Relaxed structures: Pm-3m K3OI(100) on F-43m GaAs(110)

5 cells of K3OI(100) on 6 of GaAs(110), with [02-1] along [001]; the film is strained by +1.9% and −3.9% in the plane and +0.7% along its normal. The learned potential PET-MAD placed the film on the substrate, for up to three pairs of terminations. DFT then relaxed up to 6 Å on each side of the interface, with the rest of the substrate held and the rest of the film rigid, and the same atoms of each slab alone.

The interface (72 As, 72 Ga, 20 I, 60 K and 20 O atoms), relaxed in r2SCAN+rVV10:
244
Lattice="0 11.2994 0 -11.9848 0 0 0 0 57.6" pbc="T T F"
As -7.998 1.229 6.924
As -4.003 1.229 6.924
As -0.008 1.229 6.924
As -7.998 6.878 6.924
As -4.003 6.878 6.924
As -0.008 6.878 6.924
Ga -9.995 2.421 7.593
Ga -6 2.421 7.593
Ga -2.005 2.421 7.593
Ga -9.995 8.071 7.593
Ga -6 8.071 7.593
Ga -2.005 8.071 7.593
Ga -7.991 0.015 9.077
Ga -3.996 0.015 9.077
Ga -0.001 0.015 9.077
Ga -7.991 5.665 9.077
Ga -3.996 5.665 9.077
Ga -0.001 5.665 9.077
As -9.99 4.246 9.177
As -5.995 4.246 9.177
As -2 4.246 9.177
As -9.99 9.896 9.177
As -5.995 9.896 9.177
As -2 9.896 9.177
As -7.991 1.387 11.143
As -3.996 1.387 11.143
As -0.001 1.387 11.143
As -7.991 7.037 11.143
As -3.996 7.037 11.143
As -0.001 7.037 11.143
Ga -9.987 2.811 11.175
Ga -5.992 2.811 11.175
Ga -1.998 2.811 11.175
Ga -9.987 8.46 11.175
Ga -5.992 8.46 11.175
Ga -1.998 8.46 11.175
Ga -7.99 0 13.156
Ga -3.995 0 13.156
Ga 0 0 13.156
As -9.987 4.237 13.156
As -5.992 4.237 13.156
As -1.997 4.237 13.156
Ga -7.99 5.65 13.156
Ga -3.995 5.65 13.156
Ga 0 5.65 13.156
As -9.987 9.887 13.156
As -5.992 9.887 13.156
As -1.997 9.887 13.156
As -7.99 1.412 15.154
As -3.995 1.412 15.154
As 0 1.412 15.154
Ga -9.987 2.825 15.154
Ga -5.992 2.825 15.154
Ga -1.997 2.825 15.154
As -7.99 7.062 15.154
As -3.995 7.062 15.154
As 0 7.062 15.154
Ga -9.987 8.475 15.154
Ga -5.992 8.475 15.154
Ga -1.997 8.475 15.154
Ga -7.99 0 17.151
Ga -3.995 0 17.151
Ga 0 0 17.151
As -9.987 4.237 17.151
As -5.992 4.237 17.151
As -1.997 4.237 17.151
Ga -7.99 5.65 17.151
Ga -3.995 5.65 17.151
Ga 0 5.65 17.151
As -9.987 9.887 17.151
As -5.992 9.887 17.151
As -1.997 9.887 17.151
As -7.99 1.412 19.149
As -3.995 1.412 19.149
As 0 1.412 19.149
Ga -9.987 2.825 19.149
Ga -5.992 2.825 19.149
Ga -1.997 2.825 19.149
As -7.99 7.062 19.149
As -3.995 7.062 19.149
As 0 7.062 19.149
Ga -9.987 8.475 19.149
Ga -5.992 8.475 19.149
Ga -1.997 8.475 19.149
Ga -7.99 0 21.146
Ga -3.995 0 21.146
Ga 0 0 21.146
As -9.987 4.237 21.146
As -5.992 4.237 21.146
As -1.997 4.237 21.146
Ga -7.99 5.65 21.146
Ga -3.995 5.65 21.146
Ga 0 5.65 21.146
As -9.987 9.887 21.146
As -5.992 9.887 21.146
As -1.997 9.887 21.146
As -7.99 1.412 23.144
As -3.995 1.412 23.144
As 0 1.412 23.144
Ga -9.987 2.825 23.144
Ga -5.992 2.825 23.144
Ga -1.997 2.825 23.144
As -7.99 7.062 23.144
As -3.995 7.062 23.144
As 0 7.062 23.144
Ga -9.987 8.475 23.144
Ga -5.992 8.475 23.144
Ga -1.997 8.475 23.144
As -10 4.207 25.12
Ga -11.975 5.644 25.115
Ga -8.008 5.617 25.104
Ga -3.986 5.594 25.092
As -9.987 9.895 25.149
As -6.017 9.907 25.145
Ga -3.976 11.274 25.122
Ga -11.979 0.029 25.197
Ga -8.027 0.065 25.19
As -6.006 4.211 25.155
As -1.982 4.196 25.171
As -1.962 9.86 25.162
As -3.943 7.069 27.048
As -4.019 1.438 27.127
As -7.998 7.05 27.101
Ga -5.979 8.444 27.115
Ga -10.016 8.48 27.148
As -8.145 1.546 27.242
Ga -6.041 2.831 27.197
Ga -1.938 2.786 27.214
As -11.906 6.954 27.178
Ga -1.911 8.432 27.179
As -11.98 1.335 27.29
Ga -10.205 3.063 27.303
Ga -4.09 10.774 28.509
Ga -11.387 4.97 28.638
Ga -3.805 5.288 28.633
Ga -8.135 10.886 28.689
Ga -7.891 5.33 28.814
As -5.826 4.108 29.32
As -1.755 4.161 29.276
As -10.121 9.676 29.278
As -6.096 9.69 29.258
As -2.107 9.684 29.255
Ga -0.129 11.203 29.391
As -9.675 4.652 30.421
K -3.088 1.692 30.991
K -0.57 6.972 31.005
O -0.209 0.543 31.086
K -8.263 7.786 31.348
K -11.784 2.88 31.808
K -6.177 0.675 31.881
O -9.571 5.506 31.972
K -4.849 8.55 32.123
K -3.538 5.056 32.236
K -9.652 10.925 32.196
K -7.042 3.955 32.33
O -4.813 2.79 32.428
O -2.551 7.458 32.41
O -7.373 9.847 32.396
K -1.469 9.754 32.399
I -8.718 1.885 34.774
K -9.748 5.349 34.756
I -6.113 6.275 34.846
I -10.95 8.712 34.82
K -4.723 2.815 34.908
I -1.208 3.997 34.883
K -2.449 7.344 34.907
K -7.302 9.672 34.88
I -3.64 10.796 34.913
K -0.172 0.695 35.069
K -6.123 0.685 37.518
O -0.112 0.677 37.518
K -2.508 1.815 37.519
K -10.917 2.945 37.518
O -4.906 2.937 37.518
K -7.302 4.075 37.519
O -9.7 5.197 37.518
K -3.726 5.205 37.518
K -0.111 6.335 37.519
K -8.52 7.465 37.518
O -2.509 7.457 37.518
K -4.905 8.595 37.519
O -7.303 9.717 37.518
K -1.329 9.725 37.518
K -9.699 10.855 37.519
K -0.117 0.68 40.165
I -8.501 1.812 40.167
K -4.911 2.94 40.165
I -1.31 4.072 40.167
K -9.704 5.2 40.165
I -6.104 6.332 40.167
K -2.514 7.46 40.165
I -10.898 8.592 40.167
K -7.308 9.72 40.165
I -3.707 10.852 40.167
K -6.123 0.685 42.811
O -0.112 0.677 42.811
K -2.508 1.815 42.812
K -10.917 2.945 42.811
O -4.906 2.937 42.811
K -7.302 4.075 42.812
O -9.7 5.197 42.811
K -3.726 5.205 42.811
K -0.111 6.335 42.812
K -8.52 7.465 42.811
O -2.509 7.457 42.811
K -4.905 8.595 42.812
O -7.303 9.717 42.811
K -1.329 9.725 42.811
K -9.699 10.855 42.812
K -0.117 0.68 45.458
I -8.501 1.812 45.46
K -4.911 2.94 45.458
I -1.31 4.072 45.46
K -9.704 5.2 45.458
I -6.104 6.332 45.46
K -2.514 7.46 45.458
I -10.898 8.592 45.46
K -7.308 9.72 45.458
I -3.707 10.852 45.46
K -6.107 0.682 48.07
O -0.114 0.682 48.128
K -2.509 1.818 48.07
K -10.901 2.942 48.07
O -4.908 2.942 48.128
K -7.303 4.077 48.07
O -9.702 5.202 48.128
K -3.71 5.202 48.07
K -0.112 6.337 48.07
K -8.504 7.461 48.07
O -2.511 7.461 48.128
K -4.906 8.597 48.07
O -7.305 9.721 48.128
K -1.313 9.721 48.07
K -9.7 10.857 48.07
I -8.505 1.817 50.595
I -1.315 4.077 50.595
I -6.108 6.337 50.595
I -10.902 8.597 50.595
I -3.711 10.857 50.595
K -0.117 0.687 50.668
K -4.91 2.947 50.668
K -9.704 5.207 50.668
K -2.514 7.467 50.668
K -7.308 9.727 50.668

The strained slab of Pm-3m K3OI(100) alone (20 I, 60 K and 20 O atoms), relaxed in r2SCAN+rVV10:
100
Lattice="0 11.2994 0 -11.9848 0 0 0 0 32" pbc="T T F"
K -6.137 0.661 6.693
K -10.917 2.917 6.704
K -3.717 5.166 6.723
K -8.514 7.435 6.714
K -1.325 9.694 6.698
O -0.126 0.652 6.95
K -2.524 1.772 6.883
K -7.318 4.044 6.885
K -0.125 6.297 6.884
O -2.524 7.434 6.949
K -4.918 8.564 6.874
O -7.317 9.694 6.948
K -9.714 10.819 6.876
O -4.922 2.908 6.953
O -9.714 5.173 6.95
K -0.128 0.652 9.536
I -8.519 1.784 9.471
K -4.924 2.909 9.536
I -1.328 4.047 9.47
K -9.714 5.174 9.536
I -6.115 6.308 9.476
K -2.524 7.437 9.536
I -10.912 8.565 9.47
K -7.313 9.694 9.534
I -3.722 10.826 9.466
K -6.138 0.668 12.156
O -0.128 0.66 12.157
K -2.523 1.798 12.157
K -10.932 2.928 12.156
O -4.922 2.92 12.157
K -7.317 4.058 12.157
O -9.716 5.18 12.157
K -3.741 5.188 12.156
K -0.127 6.318 12.157
K -8.535 7.448 12.156
O -2.525 7.44 12.157
K -4.92 8.578 12.157
O -7.319 9.7 12.157
K -1.344 9.708 12.156
K -9.714 10.838 12.157
K -0.132 0.663 14.803
I -8.517 1.795 14.806
K -4.926 2.923 14.803
I -1.326 4.055 14.806
K -9.72 5.183 14.803
I -6.12 6.315 14.806
K -2.529 7.443 14.803
I -10.914 8.575 14.806
K -7.323 9.703 14.803
I -3.723 10.835 14.806
K -6.138 0.668 17.449
O -0.128 0.66 17.45
K -10.932 2.928 17.449
O -4.922 2.92 17.45
O -9.716 5.18 17.45
K -3.741 5.188 17.449
K -8.535 7.448 17.449
O -2.525 7.44 17.45
O -7.319 9.7 17.45
K -1.344 9.708 17.449
K -2.523 1.798 17.45
K -7.317 4.058 17.45
K -0.127 6.318 17.45
K -4.92 8.578 17.45
K -9.714 10.838 17.45
K -0.132 0.663 20.096
I -8.517 1.795 20.099
K -4.926 2.923 20.096
I -1.326 4.055 20.099
K -9.72 5.183 20.096
I -6.12 6.315 20.099
K -2.529 7.443 20.096
I -10.914 8.575 20.099
K -7.323 9.703 20.096
I -3.723 10.835 20.099
K -6.122 0.665 22.708
K -2.524 1.801 22.709
K -10.916 2.925 22.708
K -7.318 4.061 22.709
K -3.725 5.184 22.708
K -0.127 6.32 22.709
K -8.519 7.444 22.708
K -4.921 8.58 22.709
K -1.328 9.704 22.708
K -9.715 10.84 22.709
O -0.129 0.665 22.766
O -4.923 2.925 22.766
O -9.717 5.184 22.766
O -2.526 7.444 22.766
O -7.32 9.704 22.766
I -8.521 1.801 25.233
I -1.33 4.06 25.233
I -6.124 6.32 25.233
I -10.918 8.58 25.233
I -3.727 10.84 25.233
K -0.132 0.67 25.307
K -4.926 2.93 25.307
K -9.72 5.19 25.307
K -2.529 7.45 25.307
K -7.323 9.71 25.307

The interface (72 As, 72 Ga, 20 I, 60 K and 20 O atoms), relaxed in r2SCAN+rVV10:
244
Lattice="0 11.2994 0 -11.9848 0 0 0 0 57.6" pbc="T T F"
As -7.998 1.229 6.659
As -4.003 1.229 6.659
As -0.008 1.229 6.659
As -7.998 6.878 6.659
As -4.003 6.878 6.659
As -0.008 6.878 6.659
Ga -9.995 2.421 7.328
Ga -6 2.421 7.328
Ga -2.005 2.421 7.328
Ga -9.995 8.071 7.328
Ga -6 8.071 7.328
Ga -2.005 8.071 7.328
Ga -7.991 0.015 8.813
Ga -3.996 0.015 8.813
Ga -0.001 0.015 8.813
Ga -7.991 5.665 8.813
Ga -3.996 5.665 8.813
Ga -0.001 5.665 8.813
As -9.99 4.246 8.913
As -5.995 4.246 8.913
As -2 4.246 8.913
As -9.99 9.896 8.913
As -5.995 9.896 8.913
As -2 9.896 8.913
As -7.991 1.387 10.878
As -3.996 1.387 10.878
As -0.001 1.387 10.878
Ga -9.987 2.811 10.91
Ga -5.992 2.811 10.91
Ga -1.998 2.811 10.91
As -7.991 7.037 10.878
As -3.996 7.037 10.878
As -0.001 7.037 10.878
Ga -9.987 8.46 10.91
Ga -5.992 8.46 10.91
Ga -1.998 8.46 10.91
Ga -7.99 0 12.892
Ga -3.995 0 12.892
Ga 0 0 12.892
As -9.987 4.237 12.892
As -5.992 4.237 12.892
As -1.997 4.237 12.892
Ga -7.99 5.65 12.892
Ga -3.995 5.65 12.892
Ga 0 5.65 12.892
As -9.987 9.887 12.892
As -5.992 9.887 12.892
As -1.997 9.887 12.892
As -7.99 1.412 14.889
As -3.995 1.412 14.889
As 0 1.412 14.889
Ga -9.987 2.825 14.889
Ga -5.992 2.825 14.889
Ga -1.997 2.825 14.889
As -7.99 7.062 14.889
As -3.995 7.062 14.889
As 0 7.062 14.889
Ga -9.987 8.475 14.889
Ga -5.992 8.475 14.889
Ga -1.997 8.475 14.889
Ga -7.99 0 16.887
Ga -3.995 0 16.887
Ga 0 0 16.887
As -9.987 4.237 16.887
As -5.992 4.237 16.887
As -1.997 4.237 16.887
Ga -7.99 5.65 16.887
Ga -3.995 5.65 16.887
Ga 0 5.65 16.887
As -9.987 9.887 16.887
As -5.992 9.887 16.887
As -1.997 9.887 16.887
As -7.99 1.412 18.884
As -3.995 1.412 18.884
As 0 1.412 18.884
Ga -9.987 2.825 18.884
Ga -5.992 2.825 18.884
Ga -1.997 2.825 18.884
As -7.99 7.062 18.884
As -3.995 7.062 18.884
As 0 7.062 18.884
Ga -9.987 8.475 18.884
Ga -5.992 8.475 18.884
Ga -1.997 8.475 18.884
Ga -7.99 0 20.882
Ga -3.995 0 20.882
Ga 0 0 20.882
As -9.987 4.237 20.882
As -5.992 4.237 20.882
As -1.997 4.237 20.882
Ga -7.99 5.65 20.882
Ga -3.995 5.65 20.882
Ga 0 5.65 20.882
As -9.987 9.887 20.882
As -5.992 9.887 20.882
As -1.997 9.887 20.882
As -7.99 1.412 22.879
As -3.995 1.412 22.879
As 0 1.412 22.879
Ga -9.987 2.825 22.879
Ga -5.992 2.825 22.879
Ga -1.997 2.825 22.879
As -7.99 7.062 22.879
As -3.995 7.062 22.879
As 0 7.062 22.879
Ga -9.987 8.475 22.879
Ga -5.992 8.475 22.879
Ga -1.997 8.475 22.879
As -9.988 4.218 24.897
As -5.994 4.216 24.889
As -2.003 4.213 24.904
Ga -7.99 5.638 24.859
Ga -3.998 5.637 24.856
Ga -0.005 5.631 24.862
As -9.986 9.869 24.888
As -5.991 9.867 24.902
As -1.989 9.863 24.901
Ga -11.983 11.289 24.858
Ga -7.987 11.285 24.858
Ga -3.988 11.28 24.858
As -3.995 7.094 26.843
As -11.981 1.433 26.855
As -7.986 1.412 26.863
As -3.994 1.409 26.864
Ga -9.972 2.845 26.95
Ga -5.985 2.844 26.938
As -11.98 7.052 26.872
As -7.998 7.072 26.864
Ga -10.005 8.5 26.938
Ga -2.002 2.843 26.963
Ga -6.002 8.502 26.963
Ga -1.984 8.489 26.958
Ga -7.957 5.216 28.401
Ga -3.98 5.258 28.386
Ga -8.023 10.882 28.438
Ga -4.013 10.88 28.437
Ga -0.02 10.893 28.404
Ga -11.956 5.253 28.49
As -9.951 4.046 29.107
As -5.952 4.056 29.084
As -1.994 4.078 29.104
As -10.026 9.692 29.093
As -6.022 9.711 29.133
As -2.006 9.711 29.102
K -0.607 9.117 32.337
K -5.443 0.054 32.412
I -1.829 1.175 32.432
K -10.196 2.371 32.368
K -3.097 4.538 32.395
I -11.447 5.777 32.417
K -7.799 6.885 32.391
I -4.223 7.917 32.478
I -8.945 10.312 32.629
I -6.683 3.442 32.692
K -0.642 3.466 34.939
K -1.83 6.848 34.934
K -3.017 10.225 34.946
K -11.433 0.087 34.951
O -5.409 0.059 34.989
K -4.207 2.31 34.989
O -10.242 2.352 34.978
K -9.064 4.62 34.983
O -3.029 4.582 34.984
K -5.426 5.724 35.008
O -7.831 6.863 34.97
K -10.223 7.999 34.973
K -6.592 9.099 34.988
O -0.628 9.112 34.963
K -7.829 1.21 35.058
K -5.431 0.073 37.623
I -1.831 1.205 37.625
K -10.225 2.333 37.623
I -6.625 3.465 37.625
K -3.034 4.593 37.623
I -11.419 5.725 37.625
K -7.828 6.853 37.623
I -4.228 7.985 37.625
K -0.637 9.113 37.623
I -9.022 10.245 37.625
K -11.437 0.078 40.269
O -5.427 0.07 40.269
K -7.822 1.208 40.27
O -10.221 2.33 40.269
K -4.246 2.338 40.269
K -0.632 3.468 40.27
K -9.04 4.598 40.269
O -3.03 4.59 40.269
K -5.425 5.728 40.27
O -7.824 6.85 40.269
K -1.849 6.858 40.269
K -10.22 7.988 40.27
K -6.643 9.118 40.269
O -0.633 9.11 40.269
K -3.029 10.248 40.27
K -5.431 0.073 42.916
I -1.831 1.205 42.918
K -10.225 2.333 42.916
I -6.625 3.465 42.918
K -3.034 4.593 42.916
I -11.419 5.725 42.918
K -7.828 6.853 42.916
I -4.228 7.985 42.918
K -0.637 9.113 42.916
I -9.022 10.245 42.918
K -11.437 0.078 45.562
O -5.427 0.07 45.562
K -7.822 1.208 45.563
O -10.221 2.33 45.562
K -4.246 2.338 45.562
K -0.632 3.468 45.563
K -9.04 4.598 45.562
O -3.03 4.59 45.562
K -5.425 5.728 45.563
O -7.824 6.85 45.562
K -1.849 6.858 45.562
K -10.22 7.988 45.563
K -6.643 9.118 45.562
O -0.633 9.11 45.562
K -3.029 10.248 45.563
K -5.436 0.076 48.183
K -10.229 2.336 48.183
K -3.039 4.595 48.183
K -7.833 6.855 48.183
K -0.642 9.115 48.183
I -1.829 1.209 48.262
I -6.623 3.469 48.262
I -11.417 5.729 48.262
I -4.226 7.989 48.262
I -9.02 10.249 48.262
O -5.433 0.081 50.77
O -10.227 2.341 50.77
O -3.036 4.601 50.77
O -7.83 6.861 50.77
O -0.639 9.12 50.77
K -11.435 0.081 50.94
K -7.823 1.212 50.905
K -4.244 2.341 50.94
K -0.632 3.472 50.905
K -9.038 4.601 50.94
K -5.426 5.731 50.905
K -1.847 6.861 50.94
K -10.22 7.991 50.905
K -6.641 9.12 50.94
K -3.029 10.251 50.905

The strained slab of Pm-3m K3OI(100) alone (20 I, 60 K and 20 O atoms), relaxed in r2SCAN+rVV10:
100
Lattice="0 11.2994 0 -11.9848 0 0 0 0 32" pbc="T T F"
K -5.431 0.072 6.762
I -1.837 1.204 6.767
K -10.225 2.332 6.762
I -6.631 3.464 6.767
K -3.034 4.592 6.762
I -11.425 5.723 6.767
K -7.828 6.852 6.762
I -4.234 7.983 6.767
K -0.637 9.112 6.762
I -9.028 10.243 6.767
K -11.43 0.078 9.326
O -5.432 0.075 9.286
K -7.829 1.205 9.317
O -10.226 2.335 9.286
K -4.239 2.337 9.326
K -0.638 3.465 9.317
K -9.033 4.597 9.326
O -3.035 4.595 9.286
K -5.432 5.725 9.317
O -7.829 6.854 9.286
K -1.842 6.857 9.326
K -10.226 7.985 9.317
K -6.636 9.117 9.326
O -0.638 9.114 9.286
K -3.035 10.244 9.317
K -5.435 0.075 11.938
I -1.835 1.207 11.941
K -10.229 2.334 11.938
I -6.629 3.466 11.941
K -3.038 4.594 11.938
I -11.423 5.726 11.941
K -7.832 6.854 11.938
I -4.232 7.986 11.941
K -0.641 9.114 11.938
I -9.026 10.246 11.941
K -11.441 0.08 14.585
O -5.431 0.072 14.585
K -7.827 1.21 14.586
O -10.225 2.332 14.585
K -4.251 2.339 14.585
K -0.636 3.47 14.586
K -9.044 4.599 14.585
O -3.034 4.591 14.585
K -5.43 5.73 14.586
O -7.828 6.851 14.585
K -1.854 6.859 14.585
K -10.224 7.989 14.586
K -6.647 9.119 14.585
O -0.637 9.111 14.585
K -3.033 10.249 14.586
K -5.435 0.075 17.232
I -1.835 1.207 17.234
K -10.229 2.334 17.232
I -6.629 3.466 17.234
K -3.038 4.594 17.232
I -11.423 5.726 17.234
K -7.832 6.854 17.232
I -4.232 7.986 17.234
K -0.641 9.114 17.232
I -9.026 10.246 17.234
K -11.441 0.08 19.878
O -5.431 0.072 19.878
K -7.827 1.21 19.879
O -10.225 2.332 19.878
K -4.251 2.339 19.878
K -0.636 3.47 19.879
K -9.044 4.599 19.878
O -3.034 4.591 19.878
K -5.43 5.73 19.879
O -7.828 6.851 19.878
K -1.854 6.859 19.878
K -10.224 7.989 19.879
K -6.647 9.119 19.878
O -0.637 9.111 19.878
K -3.033 10.249 19.879
K -5.44 0.077 22.499
K -10.234 2.337 22.499
K -3.043 4.597 22.499
K -7.837 6.857 22.499
K -0.646 9.116 22.499
I -1.834 1.21 22.578
I -6.628 3.47 22.578
I -11.422 5.73 22.578
I -4.231 7.99 22.578
I -9.025 10.25 22.578
O -5.437 0.082 25.086
O -10.231 2.342 25.086
O -3.04 4.602 25.086
O -7.834 6.862 25.086
O -0.643 9.122 25.086
K -7.827 1.213 25.221
K -0.636 3.473 25.221
K -5.43 5.733 25.221
K -10.224 7.993 25.221
K -3.033 10.252 25.221
K -11.439 0.082 25.256
K -4.248 2.342 25.256
K -9.042 4.602 25.256
K -1.851 6.862 25.256
K -6.645 9.122 25.256
